Relaxed structures from a DFT study of a Ga dangling bond (backed by three N) near the interface of Si3N4 on the polar faces of GaN

They can include metastable forms and reference structures, such as a clean host or a free molecule. Learned potentials proposed many of the starting structures, and made any amorphous part.

A reaction's end (Ga75H22N146OSi50, net moment 1 μB), relaxed in r2SCAN:
294
Lattice="11.4786 0 0 -0.4415 11.4701 0 -0.2932 -0.2245 23.9293" pbc="T T T"
H 7.211 10.33 0.022
N 10.157 1.233 0.448
N 0.032 6.632 0.544
N 9.183 4.405 0.687
N 1.683 0.439 0.839
N 6.99 1.973 0.795
N 3.838 2.718 0.841
N 0.76 3.569 0.84
N 6.133 4.988 0.762
N 2.164 8.865 0.824
N 10.535 9.642 0.775
N 4.302 11.096 0.788
N 3.056 5.784 0.857
N 8.301 7.363 0.92
N 5.261 8.086 0.884
N 7.41 10.414 1.008
Ga 8.734 2.505 1.249
Ga 10.131 7.846 1.338
Ga 9.226 10.977 1.309
Ga 0.399 1.683 1.359
Ga 5.69 3.181 1.404
Ga 10.949 4.881 1.415
Ga 4.751 6.27 1.402
Ga 1.782 7.037 1.357
Ga 0.837 10.189 1.377
Ga 6.524 0.284 1.451
Ga 3.369 0.907 1.452
Ga 2.582 4.093 1.457
Ga 7.846 5.569 1.453
Ga 6.995 8.623 1.549
Ga 3.914 9.343 1.489
N 0.348 1.754 3.333
N 8.79 2.52 3.263
N 10.961 4.848 3.333
N 1.686 7.104 3.34
N 10.1 7.86 3.3
N 9.212 10.951 3.287
N 6.527 0.212 3.4
N 3.468 0.962 3.402
N 5.649 3.277 3.363
N 2.565 4.018 3.399
N 7.871 5.565 3.372
N 4.81 6.334 3.373
N 3.904 9.378 3.406
N 0.808 10.136 3.353
N 6.996 8.628 3.453
Ga 1.675 0.464 3.977
Ga 10.081 1.25 3.98
Ga 7.007 2.013 3.952
Ga 3.896 2.751 4.018
Ga 0.796 3.527 3.983
Ga 9.204 4.283 3.974
Ga 6.097 5.049 4.008
Ga 3.02 5.825 3.968
Ga -0.058 6.619 4.006
Ga 8.346 7.351 4.007
Ga 5.225 8.1 4.049
Ga 2.116 8.875 4.008
Ga 10.521 9.66 3.962
Ga 7.449 10.441 3.999
Ga 4.338 11.172 4.049
N 10.076 1.243 5.942
N 7 2.009 5.919
N 0.797 3.537 5.935
N 9.205 4.296 5.924
N 6.108 5.061 5.949
N 3.014 5.833 5.931
N 8.334 7.368 5.947
N 10.514 9.666 5.92
N 1.677 0.478 5.951
N 3.895 2.768 5.969
N -0.076 6.606 5.953
N 5.22 8.122 5.982
N 2.125 8.896 5.955
N 7.445 10.435 5.951
N 4.335 11.182 5.992
Ga 6.554 0.233 6.589
Ga 3.438 0.989 6.604
Ga 0.361 1.759 6.593
Ga 8.752 2.515 6.579
Ga 5.673 3.272 6.572
Ga 2.564 4.053 6.572
Ga 10.968 4.813 6.58
Ga 7.878 5.578 6.553
Ga 4.775 6.328 6.585
Ga 1.702 7.11 6.581
Ga 10.092 7.899 6.593
Ga 6.996 8.648 6.571
Ga 3.886 9.394 6.602
Ga 0.795 10.163 6.592
Ga 9.206 10.931 6.6
N 8.742 2.525 8.531
N 5.674 3.278 8.517
N 2.558 4.063 8.527
N 10.978 4.82 8.532
N 7.878 5.598 8.487
N 4.775 6.33 8.529
N 1.703 7.123 8.524
N 10.096 7.928 8.542
N 6.988 8.657 8.515
N 3.881 9.391 8.545
N 6.541 0.225 8.551
N 3.433 1 8.567
N 0.359 1.765 8.557
N 0.796 10.156 8.554
N 9.204 10.933 8.56
Ga 9.191 4.327 9.123
Ga 6.122 5.065 9.137
Ga -0.066 6.628 9.132
Ga 8.325 7.383 9.121
Ga 5.226 8.12 9.139
Ga 1.656 0.459 9.195
Ga 10.066 1.254 9.181
Ga 6.978 2.009 9.193
Ga 3.9 2.815 9.15
Ga 0.819 3.542 9.214
Ga 3.002 5.841 9.177
Ga 2.123 8.892 9.213
Ga 7.433 10.427 9.188
Ga 4.321 11.171 9.156
Ga 10.532 9.7 9.275
N 9.185 4.362 11.05
N 8.338 7.41 11.038
N 10.041 1.266 11.119
N 3.901 2.841 11.093
N 6.133 5.062 11.069
N 2.996 5.858 11.124
N -0.067 6.66 11.053
N 5.236 8.109 11.076
N 4.266 11.151 11.118
N 1.645 0.434 11.151
N 6.971 1.992 11.162
N 0.818 3.551 11.214
N 2.14 8.873 11.174
N 7.416 10.43 11.152
N 10.543 9.76 11.311
Ga 3.409 1.034 11.544
Ga 10.95 4.89 11.644
Ga 8.756 2.584 11.7
Ga 7.86 5.653 11.71
Ga 4.79 6.311 11.697
Ga 10.084 7.918 11.739
Ga 6.995 8.624 11.712
Ga 6.471 0.191 11.761
Ga 0.329 1.73 11.819
Ga 5.673 3.3 11.779
Ga 1.663 7.093 11.811
Ga 3.92 9.33 11.768
Ga 2.591 4.12 11.861
Ga 9.121 11.019 11.862
Ga 0.912 10.135 11.996
H 0.226 1.499 13.356
O 3.077 1.457 13.386
H 3.04 2.474 13.54
N 8.967 2.931 13.557
N 10.802 5.197 13.581
N 8.083 5.77 13.63
N 4.902 6.211 13.599
N 10.001 7.816 13.637
N 6.995 8.297 13.605
N 5.702 11.298 13.585
N 5.668 3.421 13.727
N 1.413 7.131 13.739
N 2.983 4.156 13.777
N 4.053 8.752 13.758
N 9.074 -0.044 13.928
H 3.949 1.295 13.886
H 6.632 3.632 13.983
H -0.006 4.527 13.993
N 1.554 9.827 13.964
Si 9.157 4.562 14.079
H 4.247 9.694 14.131
Si 8.403 7.41 14.157
Si 5.478 7.672 14.203
Si 4.605 4.696 14.316
Si -0.209 6.832 14.268
H 0.468 2.631 14.459
Si 2.39 8.349 14.486
H 9.39 10.943 14.467
Si 7.024 11.062 14.634
Si 5.644 1.148 14.686
Si 8.856 1.676 14.705
N 0.568 3.384 15.144
N 7.297 1.288 15.286
Si 2.196 3.874 15.291
Si 0.892 10.586 15.279
N 1.513 0.781 15.59
N 9.222 4.318 15.745
N 10.669 10.614 15.71
N 10.109 1.814 15.917
N 3.373 2.681 15.878
N 5.7 7.627 15.914
N 8.48 7.819 15.871
N 4.659 0.325 16.032
N -0.371 6.77 16.02
N 6.631 10.127 15.989
N 4.699 4.809 16.067
Si 10.628 3.439 16.167
N 2.821 8.031 16.173
Si -0.107 0.775 16.324
Si 3.031 1.122 16.356
H 9.066 5.103 16.363
N 1.967 5.232 16.396
Si 7.055 8.536 16.478
Si 9.82 7.558 16.909
Si 4.383 7.88 16.918
N 1.301 9.991 16.917
Si 4.564 3.31 16.965
Si 5.288 10.776 17
H 6.446 2.018 17.073
Si 3.463 5.356 17.206
Si 0.512 5.726 17.157
Si -0.349 10.164 17.326
N 11.086 4.179 17.614
Si 2.526 9.13 17.626
N 4.277 9.489 17.613
N 5.72 2.333 17.721
H 6.822 6.019 17.849
N -0.141 0.279 18.04
N 2.593 1.318 17.986
N 10.313 8.883 17.962
N 9.41 6.404 18.097
N 4.071 6.654 18.112
N 6.876 0.078 18.212
N 3.521 3.966 18.196
N 7.106 8.717 18.189
H 2.014 0.598 18.391
N 0.619 6.716 18.596
H 8.756 2.106 18.654
Si 7.939 5.963 18.805
Si 7.391 10.316 18.911
Si 2.685 2.715 18.955
N 9.65 2.173 19.135
Si 10.072 3.854 19.055
Si 5.931 1.245 19.163
N 8.364 4.394 19.338
Si 10.365 0.652 19.447
Si 10.578 6.481 19.38
N 2.108 8.82 19.36
N 8.989 10.634 19.538
Si 6.506 8.083 19.749
Si 10.123 9.264 19.666
Si 4.283 6.242 19.837
N 4.983 -0.087 19.966
N 1.303 3.004 19.976
Si 1.614 7.238 19.956
N 3.814 2.285 20.148
N 10.935 4.947 20.081
N 5.439 4.873 20.175
N 2.572 5.826 20.284
N 7.51 6.821 20.267
N 9.911 7.737 20.33
N 4.899 7.882 20.299
N 6.642 9.715 20.341
N 6.41 2.447 20.38
Si 7.125 4.012 20.441
N 2.147 0.292 20.537
Si 1.131 4.628 20.623
N -0.021 9.86 20.627
Si 1.725 10.037 20.607
Si 3.781 0.722 20.807
Si 4.909 3.343 20.77
Si 4.787 9.709 20.82
Si 1.136 1.576 21.069
H -0.381 10.675 21.139
N 10.994 0.914 21.155
Si 8.705 7.342 21.482
H 0.18 8.212 21.531
N 0.716 7.344 21.572
N 3.147 9.854 21.696
Si 7.27 10.067 21.934
N 8.369 0.262 22.156
N 7.37 4.283 22.179
N 0.778 4.813 22.33
N 8.218 8.719 22.332
N 4.526 3.625 22.424
N 9.556 6.004 22.37
N 5.537 10.127 22.423
H 7.565 0.802 22.499
N 4.085 0.927 22.483
Si 9.805 1.245 22.509
N 1.679 2.288 22.548
N 10.123 3.019 22.525
H 5.507 6.114 22.556
Si -0.156 6.222 22.655
Si 8.974 4.38 22.84
Si 5.794 4.717 22.942
Si 3.433 2.396 23.05
Si 0.382 3.338 23.048
Si 4.058 10.817 22.97
H 1.933 8.639 23.731
H 10.169 9.4 23.683
H 7.953 7.301 23.839
H 5.005 7.922 23.794

A reaction's end (Ga75H22N146OSi50, net moment 1 μB), relaxed in r2SCAN:
294
Lattice="11.4786 0 0 -0.4415 11.4701 0 -0.2932 -0.2245 23.9293" pbc="T T T"
H 7.237 10.312 0.022
N 10.161 1.232 0.445
N 0.033 6.63 0.547
N 9.184 4.405 0.688
N 1.686 0.435 0.84
N 6.993 1.969 0.796
N 3.839 2.715 0.841
N 0.762 3.567 0.84
N 6.133 4.983 0.765
N 2.168 8.859 0.827
N 10.539 9.637 0.779
N 4.304 11.092 0.786
N 3.058 5.779 0.86
N 8.305 7.357 0.925
N 5.265 8.081 0.889
N 7.417 10.408 1.01
Ga 8.738 2.501 1.25
Ga 10.135 7.842 1.346
Ga 9.233 10.974 1.313
Ga 6.53 0.278 1.448
Ga 0.403 1.681 1.359
Ga 5.692 3.175 1.406
Ga 10.95 4.877 1.42
Ga 4.753 6.264 1.409
Ga 1.785 7.032 1.362
Ga 0.842 10.185 1.381
Ga 3.373 0.903 1.454
Ga 2.584 4.089 1.462
Ga 7.847 5.563 1.459
Ga 3.918 9.339 1.49
Ga 6.999 8.617 1.553
N 0.356 1.747 3.335
N 8.797 2.511 3.266
N 10.967 4.839 3.339
N 1.693 7.094 3.347
N 10.106 7.852 3.308
N 9.221 10.943 3.292
N 6.534 0.203 3.399
N 3.474 0.954 3.403
N 5.655 3.268 3.365
N 2.57 4.009 3.404
N 7.875 5.556 3.379
N 4.815 6.322 3.379
N 3.91 9.368 3.408
N 0.814 10.128 3.355
N 7.003 8.617 3.456
Ga 1.681 0.455 3.981
Ga 10.09 1.242 3.985
Ga 7.014 2.005 3.953
Ga 3.902 2.742 4.022
Ga 0.803 3.516 3.993
Ga 9.211 4.274 3.98
Ga 6.102 5.037 4.017
Ga 3.025 5.814 3.979
Ga -0.052 6.609 4.013
Ga 8.351 7.341 4.014
Ga 2.121 8.867 4.014
Ga 10.53 9.652 3.97
Ga 7.457 10.431 3.999
Ga 4.345 11.163 4.049
Ga 5.231 8.088 4.051
N 10.091 1.232 5.948
N 7.01 2 5.922
N 0.809 3.521 5.948
N 9.214 4.284 5.931
N 3.023 5.816 5.944
N 10.528 9.654 5.93
N 7.457 10.419 5.949
N 1.685 0.465 5.954
N 3.903 2.755 5.971
N 6.114 5.045 5.959
N -0.067 6.592 5.959
N 8.342 7.353 5.955
N 5.228 8.103 5.984
N 2.129 8.882 5.962
N 4.345 11.168 5.992
Ga 6.568 0.22 6.581
Ga 3.446 0.977 6.605
Ga 0.376 1.742 6.611
Ga 8.763 2.503 6.582
Ga 5.676 3.255 6.585
Ga 2.577 4.035 6.593
Ga 10.978 4.799 6.587
Ga 7.884 5.563 6.562
Ga 4.784 6.312 6.601
Ga 1.711 7.093 6.589
Ga 10.101 7.886 6.598
Ga 7.002 8.633 6.576
Ga 3.895 9.376 6.598
Ga 0.808 10.157 6.61
Ga 9.216 10.92 6.602
N 6.565 0.211 8.536
N 8.761 2.51 8.535
N 5.672 3.253 8.536
N 10.991 4.804 8.539
N 7.88 5.578 8.499
N 4.787 6.307 8.55
N 1.715 7.098 8.531
N 10.105 7.913 8.548
N 6.991 8.637 8.52
N 3.891 9.366 8.534
N 3.447 0.983 8.56
N 0.383 1.744 8.582
N 2.577 4.033 8.552
N 0.814 10.155 8.582
N 9.216 10.921 8.562
Ga 9.204 4.313 9.127
Ga -0.055 6.613 9.138
Ga 8.329 7.366 9.123
Ga 4.337 11.153 9.122
Ga 1.7 0.457 9.244
Ga 10.084 1.238 9.192
Ga 6.995 1.993 9.186
Ga 3.904 2.77 9.2
Ga 0.832 3.528 9.231
Ga 6.128 5.034 9.158
Ga 3.013 5.814 9.197
Ga 5.227 8.102 9.157
Ga 2.139 8.869 9.212
Ga 7.447 10.407 9.182
Ga 10.54 9.688 9.272
N 8.336 7.391 11.039
N 4.326 11.117 11.041
N 10.065 1.252 11.133
N 9.197 4.352 11.051
N 6.136 5.011 11.105
N 3.002 5.814 11.148
N -0.062 6.646 11.059
N 5.22 8.086 11.097
N 7.439 10.399 11.147
N 1.707 0.445 11.231
N 6.998 1.978 11.153
N 3.904 2.766 11.155
N 0.827 3.541 11.229
N 2.141 8.837 11.169
N 10.544 9.75 11.309
Ga 6.498 0.166 11.709
Ga 3.51 0.929 11.726
Ga 8.776 2.575 11.699
Ga 10.957 4.878 11.652
Ga 7.868 5.635 11.718
Ga 4.793 6.279 11.712
Ga 10.084 7.904 11.734
Ga 6.985 8.601 11.713
Ga 0.349 1.728 11.841
Ga 5.682 3.243 11.793
Ga 1.672 7.062 11.816
Ga 3.908 9.352 11.794
Ga 2.605 4.063 11.9
Ga 0.913 10.112 11.944
Ga 9.121 11.012 11.877
H 2.732 10.611 13.124
H 0.253 1.521 13.38
N 6.078 -0.073 13.523
O 3.886 1.363 13.591
N 8.956 2.945 13.551
N 10.795 5.193 13.587
N 8.084 5.772 13.635
N 4.978 6.104 13.611
N 10.001 7.815 13.632
N 6.979 8.265 13.599
H 3.484 2.251 13.76
N 2.988 4.148 13.802
N 1.409 7.1 13.75
N 4.058 8.651 13.786
N 9.006 -0.019 13.928
N 5.643 3.195 13.858
H -0.014 4.526 14.003
N 1.561 9.774 13.986
H 6.605 3.431 14.112
Si 9.15 4.564 14.082
Si 8.402 7.414 14.154
Si 5.494 7.596 14.213
H 4.266 9.588 14.164
Si -0.22 6.825 14.271
Si 4.597 4.631 14.36
Si 5.446 1.273 14.482
H 0.447 2.651 14.456
Si 2.401 8.282 14.516
H 9.298 10.951 14.476
Si 6.924 11.174 14.616
Si 8.795 1.704 14.709
N 7.203 1.358 15.233
N 0.55 3.387 15.16
Si 2.177 3.882 15.296
Si 0.893 10.581 15.287
N 1.517 0.787 15.521
N 9.201 4.319 15.75
N 10.67 10.618 15.693
N 4.642 0.408 15.941
N 10.08 1.819 15.905
N 3.356 2.713 15.899
N 5.701 7.624 15.924
N 8.474 7.853 15.861
N 6.58 10.159 15.93
N -0.384 6.777 16.021
N 4.71 4.809 16.095
Si 10.604 3.441 16.176
N 2.806 8.013 16.201
Si -0.121 0.787 16.286
Si 3.021 1.138 16.316
H 9.041 5.107 16.363
N 1.958 5.24 16.403
Si 7.041 8.58 16.447
Si 9.807 7.574 16.905
Si 4.387 7.905 16.925
N 1.294 10.012 16.922
Si 5.267 10.845 16.931
H 6.396 2.011 17.035
Si 4.546 3.32 16.999
Si 3.455 5.374 17.214
Si 0.5 5.735 17.159
Si -0.363 10.184 17.319
N 11.071 4.191 17.616
Si 2.519 9.147 17.626
N 4.256 9.547 17.557
N 5.705 2.334 17.722
H 6.812 6.031 17.844
N -0.154 0.303 18.011
N 2.579 1.33 17.956
N 10.307 8.899 17.955
N 9.399 6.421 18.093
N 4.074 6.673 18.117
N 6.865 0.099 18.182
N 3.503 3.987 18.216
N 7.094 8.75 18.161
H 2.035 0.594 18.379
H 8.748 2.122 18.643
N 0.61 6.729 18.596
Si 7.928 5.976 18.8
Si 2.669 2.718 18.949
Si 7.378 10.341 18.89
N 9.639 2.189 19.13
Si 10.062 3.869 19.058
Si 5.93 1.255 19.154
N 8.356 4.411 19.341
Si 10.36 0.67 19.431
Si 10.568 6.496 19.377
N 2.109 8.831 19.355
N 8.983 10.653 19.52
Si 6.504 8.109 19.727
Si 10.113 9.28 19.659
Si 4.281 6.258 19.84
N 4.981 -0.076 19.959
N 1.29 3.013 19.972
Si 1.607 7.25 19.955
N 3.801 2.293 20.143
N 10.928 4.962 20.082
N 5.433 4.886 20.178
N 2.567 5.843 20.285
N 7.502 6.845 20.255
N 9.904 7.753 20.327
N 4.898 7.907 20.285
N 6.642 9.738 20.326
N 6.4 2.458 20.374
Si 7.117 4.022 20.442
N 2.144 0.303 20.526
Si 1.123 4.639 20.621
N -0.026 9.874 20.613
Si 1.721 10.048 20.601
Si 3.779 0.729 20.803
Si 4.897 3.353 20.764
Si 4.785 9.724 20.812
N 10.989 0.924 21.144
Si 1.131 1.585 21.064
H -0.386 10.689 21.127
Si 8.696 7.358 21.478
H 0.168 8.221 21.531
N 0.708 7.356 21.572
N 3.143 9.864 21.689
Si 7.265 10.082 21.923
N 8.365 0.275 22.152
N 7.366 4.29 22.179
N 0.773 4.821 22.329
N 8.21 8.734 22.327
N 4.521 3.629 22.422
N 9.548 6.016 22.37
N 5.535 10.138 22.413
H 7.563 0.813 22.502
N 4.081 0.931 22.48
Si 9.803 1.251 22.504
N 1.676 2.293 22.545
N 10.121 3.026 22.524
H 5.501 6.116 22.564
Si -0.162 6.229 22.656
Si 8.971 4.387 22.841
Si 5.79 4.718 22.944
Si 3.43 2.399 23.05
Si 0.38 3.344 23.048
Si 4.056 10.821 22.966
H 1.935 8.632 23.735
H 10.172 9.395 23.687
H 7.958 7.289 23.843
H 5.009 7.912 23.798

A reaction's end (Ga75H22N146OSi50, net moment 1 μB), relaxed in r2SCAN:
294
Lattice="11.4786 0 0 -0.4415 11.4701 0 -0.2932 -0.2245 23.9293" pbc="T T T"
H 7.236 10.315 0.021
N 10.162 1.229 0.447
N 0.037 6.626 0.533
N 9.185 4.4 0.682
N 1.689 0.433 0.835
N 6.996 1.965 0.792
N 3.842 2.713 0.832
N 0.765 3.564 0.831
N 6.132 4.98 0.754
N 2.171 8.858 0.821
N 10.542 9.635 0.774
N 4.306 11.091 0.781
N 3.06 5.777 0.854
N 8.307 7.355 0.918
N 5.267 8.079 0.884
N 7.419 10.406 1.009
Ga 8.74 2.498 1.247
Ga 10.138 7.838 1.334
Ga 9.235 10.971 1.31
Ga 6.53 0.275 1.445
Ga 3.375 0.902 1.449
Ga 0.406 1.679 1.354
Ga 5.694 3.172 1.399
Ga 10.953 4.875 1.409
Ga 7.847 5.561 1.447
Ga 4.755 6.262 1.401
Ga 1.787 7.03 1.353
Ga 0.844 10.183 1.376
Ga 2.587 4.086 1.454
Ga 7.001 8.615 1.548
Ga 3.92 9.338 1.485
N 0.36 1.745 3.33
N 8.8 2.508 3.263
N 10.971 4.837 3.33
N 1.696 7.094 3.339
N 10.11 7.851 3.298
N 9.224 10.941 3.289
N 6.536 0.201 3.396
N 3.477 0.952 3.399
N 5.657 3.265 3.36
N 2.574 4.007 3.397
N 7.878 5.554 3.369
N 4.818 6.322 3.372
N 3.913 9.368 3.404
N 0.819 10.127 3.351
N 7.005 8.616 3.452
Ga 7.016 2.002 3.949
Ga 1.685 0.454 3.978
Ga 10.095 1.241 3.981
Ga 3.905 2.74 4.018
Ga 0.806 3.515 3.986
Ga 9.214 4.273 3.971
Ga 6.105 5.036 4.008
Ga 3.028 5.813 3.97
Ga -0.048 6.607 4.004
Ga 8.356 7.34 4.003
Ga 5.233 8.087 4.046
Ga 2.124 8.866 4.01
Ga 10.535 9.65 3.963
Ga 7.46 10.431 3.995
Ga 4.347 11.161 4.047
N 10.097 1.231 5.944
N 7.013 1.996 5.919
N 0.813 3.519 5.942
N 9.219 4.284 5.922
N 6.119 5.043 5.949
N 3.025 5.816 5.935
N 8.348 7.353 5.944
N 10.534 9.655 5.923
N 7.46 10.421 5.946
N 1.692 0.465 5.952
N 3.907 2.752 5.969
N -0.062 6.592 5.95
N 5.231 8.103 5.979
N 2.133 8.884 5.958
N 4.347 11.167 5.992
Ga 7.889 5.563 6.55
Ga 6.568 0.217 6.583
Ga 3.45 0.975 6.61
Ga 0.383 1.741 6.609
Ga 8.768 2.501 6.574
Ga 5.681 3.254 6.577
Ga 2.58 4.035 6.584
Ga 10.984 4.799 6.577
Ga 4.787 6.309 6.588
Ga 1.716 7.095 6.584
Ga 10.107 7.887 6.589
Ga 7.008 8.632 6.564
Ga 3.898 9.376 6.599
Ga 0.812 10.158 6.609
Ga 9.222 10.919 6.596
N 6.56 0.205 8.544
N 8.765 2.508 8.525
N 5.68 3.252 8.528
N 2.581 4.036 8.543
N 10.998 4.806 8.528
N 7.885 5.58 8.486
N 4.79 6.302 8.535
N 1.721 7.105 8.527
N 10.114 7.918 8.538
N 7 8.637 8.506
N 3.895 9.365 8.539
N 3.453 0.981 8.571
N 0.394 1.741 8.582
N 0.82 10.16 8.581
N 9.223 10.92 8.555
Ga 9.21 4.315 9.111
Ga 6.135 5.035 9.143
Ga -0.051 6.616 9.129
Ga 8.34 7.368 9.11
Ga 5.239 8.094 9.132
Ga 4.335 11.146 9.144
Ga 10.091 1.238 9.182
Ga 7.001 1.99 9.178
Ga 3.91 2.777 9.187
Ga 0.836 3.529 9.224
Ga 3.016 5.817 9.189
Ga 2.137 8.874 9.219
Ga 7.455 10.405 9.173
Ga 1.705 0.453 9.261
Ga 10.55 9.692 9.278
N 9.204 4.357 11.031
N -0.055 6.656 11.047
N 8.35 7.395 11.023
N 10.073 1.254 11.118
N 7.001 1.968 11.148
N 3.915 2.786 11.145
N 6.145 5.01 11.09
N 3.005 5.821 11.138
N 5.247 8.062 11.07
N 7.447 10.398 11.134
N 4.301 11.097 11.085
N 0.831 3.546 11.218
N 2.147 8.856 11.178
N 1.728 0.443 11.257
N 10.56 9.759 11.308
Ga 10.963 4.888 11.64
Ga 6.504 0.151 11.704
Ga 3.52 0.974 11.701
Ga 8.787 2.58 11.679
Ga 7.878 5.64 11.696
Ga 4.8 6.268 11.7
Ga 10.093 7.915 11.729
Ga 7.003 8.599 11.7
Ga 3.934 9.292 11.749
Ga 0.353 1.734 11.838
Ga 5.696 3.248 11.774
Ga 1.675 7.073 11.814
Ga 2.601 4.074 11.897
Ga 9.134 11.015 11.87
Ga 0.921 10.118 12.023
H 0.233 1.537 13.371
N 6.115 -0.09 13.523
N 8.979 2.97 13.523
O 3.931 1.278 13.591
N 10.794 5.224 13.565
N 8.072 5.781 13.608
N 4.967 6.121 13.603
N 9.987 7.831 13.625
N 6.972 8.28 13.587
N 1.402 7.145 13.736
N 4.038 8.707 13.74
H 3.473 2.113 13.836
N 5.647 3.199 13.835
N 2.974 4.17 13.789
N 9.041 -0.004 13.903
H -0.024 4.551 13.998
N 1.498 9.838 13.969
H 6.602 3.468 14.088
Si 9.155 4.591 14.059
Si 8.391 7.418 14.142
H 4.267 9.645 14.106
Si 5.475 7.626 14.191
Si 4.579 4.638 14.34
Si -0.223 6.851 14.26
Si 5.543 1.305 14.446
H 0.416 2.664 14.454
Si 2.358 8.374 14.485
H 9.335 10.969 14.461
Si 6.971 11.172 14.606
Si 8.82 1.729 14.671
N 0.514 3.434 15.121
N 7.239 1.38 15.185
Si 2.155 3.876 15.274
Si 0.869 10.657 15.285
N 1.328 0.888 15.531
H 2.851 11.149 15.583
N 9.194 4.358 15.726
N 10.607 10.614 15.699
N 10.018 1.857 15.926
N 3.311 2.659 15.855
N 5.681 7.658 15.9
N 8.463 7.819 15.857
N 6.659 10.172 15.942
N 4.867 0.576 16.014
N -0.385 6.782 16.011
N 4.698 4.764 16.072
Si 10.586 3.467 16.16
N 2.786 8.073 16.172
Si -0.231 0.782 16.308
Si 2.91 1.076 16.26
H 9.026 5.146 16.337
N 1.961 5.243 16.385
Si 7.048 8.57 16.443
Si 9.802 7.563 16.901
Si 4.36 7.933 16.897
N 1.231 10.03 16.922
Si 4.51 3.263 16.956
Si 5.371 10.858 16.959
H 6.442 2.059 17.067
Si 0.503 5.739 17.144
Si 3.461 5.351 17.195
Si -0.417 10.177 17.307
N 4.257 9.598 17.506
N 11.065 4.19 17.607
Si 2.501 9.201 17.592
N 5.705 2.333 17.723
H 6.811 6.03 17.836
N 2.581 1.281 17.934
N -0.212 0.292 18.021
N 10.272 8.888 17.96
N 9.399 6.409 18.089
N 4.07 6.672 18.079
N 6.911 0.111 18.213
N 3.486 3.951 18.179
N 7.083 8.748 18.159
H 2.031 0.556 18.369
N 0.605 6.73 18.583
H 8.75 2.114 18.652
Si 7.928 5.968 18.792
Si 2.662 2.68 18.921
Si 7.396 10.326 18.913
Si 10.06 3.861 19.053
Si 5.929 1.252 19.165
N 9.63 2.184 19.159
N 8.353 4.404 19.332
N 2.118 8.838 19.33
Si 10.569 6.486 19.371
Si 10.345 0.659 19.452
N 8.983 10.632 19.561
Si 6.5 8.095 19.721
Si 10.116 9.264 19.666
Si 4.276 6.254 19.809
Si 1.612 7.25 19.928
N 4.989 -0.09 19.956
N 1.297 2.995 19.961
N 3.813 2.273 20.11
N 10.933 4.952 20.072
N 5.426 4.881 20.154
N 7.5 6.835 20.249
N 2.568 5.835 20.254
N 9.906 7.737 20.33
N 4.89 7.898 20.265
N 6.64 9.718 20.333
N 6.4 2.457 20.373
Si 7.115 4.019 20.434
N 2.146 0.294 20.519
Si 1.13 4.627 20.602
N -0.019 9.86 20.613
Si 1.725 10.04 20.588
Si 4.89 3.35 20.743
Si 3.781 0.718 20.794
Si 4.786 9.712 20.811
Si 1.132 1.574 21.059
H -0.379 10.674 21.128
N 10.992 0.91 21.155
Si 8.697 7.343 21.475
H 0.183 8.214 21.521
N 0.72 7.348 21.557
N 3.145 9.856 21.682
Si 7.267 10.066 21.927
N 8.366 0.261 22.16
N 7.364 4.289 22.171
N 0.782 4.811 22.314
N 8.209 8.716 22.33
N 4.515 3.625 22.403
N 9.553 6.003 22.362
N 5.535 10.124 22.414
H 7.566 0.795 22.521
N 4.084 0.925 22.47
Si 9.805 1.243 22.508
N 1.679 2.285 22.538
N 10.122 3.018 22.521
H 5.492 6.109 22.55
Si -0.154 6.221 22.639
Si 8.971 4.38 22.834
Si 5.785 4.713 22.932
Si 3.431 2.393 23.04
Si 0.384 3.338 23.038
Si 4.057 10.815 22.96
H 1.938 8.632 23.729
H 10.177 9.396 23.681
H 7.958 7.294 23.837
H 5.012 7.914 23.794
